Relaxed crystal structures

PdSeS (P212121), relaxed in vdW-DF3-opt2:
{"group": "P2_12_12_1", "cell": {"a": 5.663, "b": 5.766, "c": 7.431}, "sites": [["Pd", "4a", 0.0193, 0.008, 0.4989], ["Se", "4a", 0.123, 0.614, 0.4015], ["S", "4a", 0.0954, 0.8834, 0.914]]}

PdSeS (P212121), relaxed in r2SCAN:
{"group": "P2_12_12_1", "cell": {"a": 5.616, "b": 5.734, "c": 8.054}, "sites": [["Pd", "4a", 0.0215, 0.0074, 0.4999], ["Se", "4a", 0.1246, 0.6142, 0.4105], ["S", "4a", 0.0923, 0.8835, 0.922]]}

SiAsS (P-1), relaxed in vdW-DF3-opt2:
{"group": "P-1", "cell": {"a": 4.32, "b": 5.898, "c": 5.953, "alpha": 67.51, "beta": 78.26, "gamma": 89.9}, "sites": [["Si", "2i", 0.0009, 0.2596, 0.4983], ["As", "2i", 0.4089, 0.0761, 0.2984], ["S", "2i", 0.1387, 0.4, 0.7553]]}

SiAsS (Pnna), relaxed in vdW-DF3-opt2:
{"group": "Pnna", "cell": {"a": 4.845, "b": 9.726, "c": 11.624}, "sites": [["Si", "4c", 0.25, 0, 0.2379], ["Si", "4d", 0.8136, 0.25, 0.25], ["As", "8e", 0.5747, 0.0942, 0.3738], ["S", "8e", 0.0679, 0.1476, 0.1223]]}

WSeS (P-3m1), relaxed in vdW-DF3-opt2:
{"group": "P-3m1", "cell": {"a": 3.23, "c": 12.705}, "sites": [["W", "2d", "1/3", "2/3", 0.24], ["Se", "2d", "1/3", "2/3", 0.6246], ["S", "2d", "1/3", "2/3", 0.8814]]}

AuAsS (Pca21), relaxed in vdW-DF3-opt2:
{"group": "Pca2_1", "cell": {"a": 7.864, "b": 5.861, "c": 5.705}, "sites": [["Au", "4a", 0.0026, 0.2499, 0], ["As", "4a", 0.1013, 0.1397, 0.4021], ["S", "4a", 0.0899, 0.6409, 0.1038]]}

AuAsS (P21/c), relaxed in vdW-DF3-opt2:
{"group": "P2_1/c", "cell": {"a": 9.021, "b": 3.739, "c": 12.909, "beta": 141.06}, "sites": [["Au", "4e", 0.7696, 0.1772, 0.8415], ["As", "4e", 0.0187, 0.1627, 0.825], ["S", "4e", 0.373, 0.9318, 0.0655]]}

SiSeS (P21/c), relaxed in vdW-DF3-opt2:
{"group": "P2_1/c", "cell": {"a": 6.615, "b": 7.597, "c": 6.174, "beta": 108.58}, "sites": [["Si", "4e", 0.1304, 0.1316, 0.1313], ["Se", "4e", 0.2746, 0.1222, 0.5236], ["S", "4e", 0.212, 0.6175, 0.5136]]}

WSeS (P-6m2), relaxed in vdW-DF3-opt2:
{"group": "P-6m2", "cell": {"a": 3.229, "c": 12.7}, "sites": [["W", "1c", "1/3", "2/3", 0], ["W", "1f", "2/3", "1/3", 0.5], ["S", "2i", "2/3", "1/3", 0.1224], ["Se", "2h", "1/3", "2/3", 0.3653]]}
